Relaxed crystal structures

BaCdGeSe4 (Ama2), relaxed in r2SCAN+rVV10:
{"group": "Ama2", "cell": {"a": 11.254, "b": 10.995, "c": 6.738}, "sites": [["Ba", "4a", 0, 0, 0], ["Cd", "4b", 0.25, 0.1644, 0.4296], ["Ge", "4b", 0.25, 0.2818, 0.985], ["Se", "4b", 0.25, 0.0984, 0.7964], ["Se", "4b", 0.25, 0.4382, 0.7518], ["Se", "8c", 0.0828, 0.2702, 0.1989]]}

Li2CdGeO4 (Pmn21), relaxed in r2SCAN+rVV10:
{"group": "Pmn2_1", "cell": {"a": 6.654, "b": 5.388, "c": 5.104}, "sites": [["Li", "4b", 0.2502, 0.1718, 0], ["Cd", "2a", 0, 0.6872, 0.0033], ["Ge", "2a", 0, 0.3138, 0.4929], ["O", "2a", 0, 0.2948, 0.1485], ["O", "2a", 0, 0.6339, 0.5715], ["O", "4b", 0.2121, 0.164, 0.6232]]}

CdGeO3 (C2/c), relaxed in r2SCAN+rVV10:
{"group": "C2/c", "cell": {"a": 10.171, "b": 9.618, "c": 5.364, "beta": 101.72}, "sites": [["Cd", "4e", 0, 0.0951, 0.25], ["Cd", "4e", 0, 0.7101, 0.25], ["Ge", "8f", 0.2044, 0.4098, 0.2765], ["O", "8f", 0.1216, 0.0939, 0.6531], ["O", "8f", 0.1252, 0.2655, 0.13], ["O", "8f", 0.1462, 0.4462, 0.5657]]}

CdGe2I6 (P-31m), relaxed in r2SCAN+rVV10:
{"group": "P-31m", "cell": {"a": 7.325, "c": 6.913}, "sites": [["Cd", "1a", 0, 0, 0], ["Ge", "2c", "1/3", "2/3", 0], ["I", "6k", 0.3331, 0, 0.2522]]}
